Relaxed crystal structures

K2ZrWO6 (Fm-3m), relaxed in r2SCAN:
{"group": "Fm-3m", "cell": {"a": 8.059}, "sites": [["K", "8c", 0.25, 0.25, 0.25], ["Zr", "4a", 0, 0, 0], ["W", "4b", 0.5, 0.5, 0.5], ["O", "24e", 0.2611, 0, 0]]}

K2ZrMoO6 (Fm-3m), relaxed in r2SCAN:
{"group": "Fm-3m", "cell": {"a": 8.052}, "sites": [["K", "8c", 0.25, 0.25, 0.25], ["Zr", "4a", 0, 0, 0], ["Mo", "4b", 0.5, 0.5, 0.5], ["O", "24e", 0.2613, 0, 0]]}

ZrV2O7 (R-3m), relaxed in r2SCAN:
{"group": "R-3m", "cell": {"a": 5.697, "c": 21.164}, "sites": [["Zr", "3a", 0, 0, 0], ["V", "6c", 0, 0, 0.4167], ["O", "3b", 0, 0, 0.5], ["O", "18h", 0.1724, -0.1724, 0.0568]]}

ZrV2O7 (R-3m), relaxed in HSE06:
{"group": "R-3m", "cell": {"a": 5.673, "c": 21.074}, "sites": [["Zr", "3a", 0, 0, 0], ["V", "6c", 0, 0, 0.4167], ["O", "3b", 0, 0, 0.5], ["O", "18h", 0.1604, 0.8396, 0.6098]]}

ZrV2O7 (Pnnm), relaxed in r2SCAN:
{"group": "Pnnm", "cell": {"a": 7.312, "b": 8.945, "c": 5.696}, "sites": [["Zr", "2b", 0, 0, 0.5], ["V", "4g", 0.303, 0.1136, 0], ["O", "2d", 0.5, 0, 0], ["O", "4g", 0.3668, 0.2948, 0], ["O", "8h", 0.1786, 0.0771, 0.242]]}

ZrV2O7 (P21/c), relaxed in r2SCAN:
{"group": "P2_1/n", "cell": {"a": 5.663, "b": 7.284, "c": 8.919, "beta": 90.85}, "sites": [["Zr", "2b", 0.5, 0, 0], ["V", "4e", 0.0111, 0.3022, 0.1138], ["O", "2c", 0, 0.5, 0], ["O", "4e", -0.0139, 0.3648, 0.2949], ["O", "4e", 0.271, 0.1944, 0.0894], ["O", "4e", -0.2128, 0.1612, 0.0651]]}
